Relaxed point defects in Ba11Te3S6F4 (R-3m)

Each is one defect in a periodic cell, named by the atoms that it adds and removes. Nearby atoms may have rearranged, and its site needn't be the most stable one. Unless it was free, the lattice is the bulk crystal's, which may come from another functional.

S in place of one F atom (Ba44F15S25Te12, charge -1), relaxed in r2SCAN+rVV10:
96
Lattice="-9.1783 0 0 -4.5891 -7.9486 0 -4.5891 -2.6495 41.6602" pbc="T T T"
Ba -9.179 -5.3 2.163
Ba -4.589 -5.297 2.157
Ba -6.884 -1.323 2.157
Ba -2.294 -1.323 2.156
Te -11.469 -6.617 4.292
Te -6.872 -6.617 4.292
Te -9.171 -2.637 4.293
Te -4.58 -2.638 4.279
Ba -13.759 -7.939 6.521
Ba -9.17 -7.943 6.501
Ba -11.47 -3.963 6.502
Ba -6.867 -3.962 6.502
S -9.165 -5.285 8.214
S -4.576 -5.277 8.241
S -6.862 -1.316 8.24
S -2.293 -1.318 8.239
Ba -11.448 -6.606 10.118
Ba -6.898 -6.611 10.115
Ba -9.176 -2.663 10.115
Ba -4.587 -2.647 10.142
S -13.756 -7.937 11.782
S -9.167 -7.911 11.859
S -11.438 -3.977 11.858
S -6.9 -3.978 11.856
Ba -4.59 -5.322 13.696
Ba -6.909 -1.31 13.698
Ba -2.261 -1.305 13.701
Ba -9.181 -5.3 13.92
S -4.579 -2.638 15.346
S -11.563 -6.672 15.457
S -6.787 -6.665 15.457
S -9.169 -2.543 15.457
Ba -9.174 -8.085 17.346
Ba -11.597 -3.898 17.345
Ba -6.739 -3.89 17.345
Ba -13.765 -7.946 17.36
S -9.167 -5.286 18.045
F -4.584 -5.303 18.208
F -6.873 -1.319 18.209
F -2.315 -1.332 18.202
F -9.172 -8.071 20.128
F -13.766 -7.949 20.063
F -11.599 -3.898 20.112
F -6.748 -3.897 20.12
Ba -4.588 -5.294 20.832
Ba -6.879 -1.329 20.834
Ba -2.3 -1.331 20.832
Ba -9.177 -5.312 20.922
F -11.475 -6.628 21.707
F -6.893 -6.626 21.708
F -9.183 -2.661 21.707
F -4.592 -2.65 21.736
F -16.054 -9.272 23.527
F -11.482 -9.272 23.528
F -13.767 -5.311 23.527
F -9.179 -5.303 23.63
Ba -11.485 -6.635 24.296
Ba -6.884 -6.635 24.296
Ba -9.185 -2.652 24.294
Ba -4.595 -2.657 24.292
S -9.18 -7.958 26.148
S -11.479 -3.975 26.148
S -6.88 -3.975 26.148
S -13.769 -7.952 26.151
Ba -16.065 -9.278 27.901
Ba -11.471 -9.278 27.901
Ba -13.768 -5.299 27.901
Ba -9.179 -5.302 27.891
S -11.476 -6.629 29.751
S -6.889 -6.629 29.751
S -9.182 -2.657 29.751
S -4.593 -2.656 29.754
Ba -13.77 -7.954 31.529
Ba -9.181 -7.955 31.529
Ba -11.476 -3.979 31.529
Ba -6.886 -3.979 31.529
S -16.068 -9.282 33.359
S -11.479 -9.281 33.359
S -13.774 -5.308 33.359
S -9.185 -5.307 33.36
Ba -11.483 -6.635 35.148
Ba -6.891 -6.635 35.148
Ba -9.187 -2.657 35.148
Ba -4.599 -2.66 35.147
Te -13.77 -7.953 37.319
Te -9.18 -7.953 37.32
Te -11.475 -3.979 37.319
Te -6.887 -3.979 37.319
Ba -16.061 -9.275 39.493
Ba -11.478 -9.276 39.493
Ba -13.77 -5.305 39.493
Ba -9.181 -5.302 39.497
Te -13.767 -10.595 41.637
Te -16.059 -6.624 41.637
Te -11.474 -6.623 41.637
Te -4.587 -2.648 41.632

Te in place of one F atom (Ba44F15S24Te13, charge -1), loosely relaxed in r2SCAN+rVV10:
96
Lattice="-9.1783 0 0 -4.5891 -7.9486 0 -4.5891 -2.6495 41.6602" pbc="T T T"
Ba -9.176 -5.298 2.146
Ba -4.582 -5.297 2.133
Ba -6.878 -1.314 2.132
Ba -2.287 -1.316 2.131
Te -4.573 -2.634 4.248
Te -11.464 -6.612 4.259
Te -6.865 -6.613 4.262
Te -9.163 -2.63 4.264
Ba -13.754 -7.933 6.484
Ba -9.168 -7.939 6.458
Ba -11.467 -3.96 6.459
Ba -6.861 -3.957 6.463
S -9.163 -5.279 8.154
S -4.575 -5.27 8.198
S -6.859 -1.314 8.198
S -2.294 -1.316 8.193
Ba -11.434 -6.593 10.048
Ba -6.906 -6.596 10.047
Ba -9.173 -2.669 10.048
Ba -4.586 -2.642 10.097
S -13.756 -7.931 11.675
S -9.166 -7.892 11.802
S -11.425 -3.977 11.802
S -6.914 -3.98 11.797
Ba -4.591 -5.344 13.593
Ba -6.935 -1.289 13.595
Ba -2.229 -1.28 13.6
Ba -9.183 -5.295 13.909
S -4.577 -2.625 15.164
S -11.595 -6.683 15.397
S -6.76 -6.673 15.399
S -9.167 -2.509 15.394
Ba -9.182 -8.239 17.278
Ba -13.77 -7.95 17.348
Ba -11.754 -3.819 17.27
Ba -6.589 -3.805 17.264
Te -9.167 -5.265 18.058
F -4.59 -5.311 18.194
F -6.866 -1.321 18.203
F -2.335 -1.335 18.191
F -9.178 -8.164 20.149
F -13.769 -7.96 20.08
F -11.72 -3.84 20.077
F -6.641 -3.843 20.11
Ba -13.767 -5.301 20.854
Ba -11.482 -1.341 20.854
Ba -6.88 -1.337 20.859
Ba -9.175 -5.341 21.164
F -11.449 -6.608 21.798
F -6.917 -6.617 21.799
F -9.191 -2.728 21.797
F -4.593 -2.652 21.807
F -16.039 -9.268 23.566
F -11.502 -9.267 23.569
F -13.769 -5.331 23.572
F -9.181 -5.313 23.796
Ba -4.597 -2.662 24.338
Ba -11.507 -6.65 24.38
Ba -6.865 -6.652 24.381
Ba -9.187 -2.638 24.376
S -13.77 -7.958 26.234
S -9.182 -7.974 26.21
S -11.491 -3.974 26.211
S -6.872 -3.974 26.21
Ba -9.181 -5.307 27.931
Ba -16.073 -9.287 27.965
Ba -11.468 -9.286 27.964
Ba -13.77 -5.299 27.965
S -11.474 -6.631 29.791
S -6.892 -6.632 29.791
S -9.183 -2.662 29.793
S -4.594 -2.66 29.806
Ba -13.771 -7.956 31.561
Ba -9.183 -7.954 31.566
Ba -11.474 -3.985 31.567
Ba -6.891 -3.986 31.567
S -16.065 -9.28 33.38
S -11.48 -9.281 33.379
S -13.773 -5.31 33.378
S -9.184 -5.309 33.384
Ba -11.483 -6.635 35.165
Ba -6.89 -6.633 35.165
Ba -9.185 -2.661 35.165
Ba -4.599 -2.663 35.162
Te -13.77 -7.954 37.322
Te -9.181 -7.956 37.322
Te -11.477 -3.979 37.322
Te -6.888 -3.981 37.324
Ba -16.059 -9.277 39.489
Ba -11.476 -9.279 39.488
Ba -13.77 -5.301 39.487
Ba -9.177 -5.298 39.488
Te -13.762 -10.595 41.621
Te -9.174 -10.594 41.614
Te -16.055 -6.622 41.621
Te -11.471 -6.622 41.623
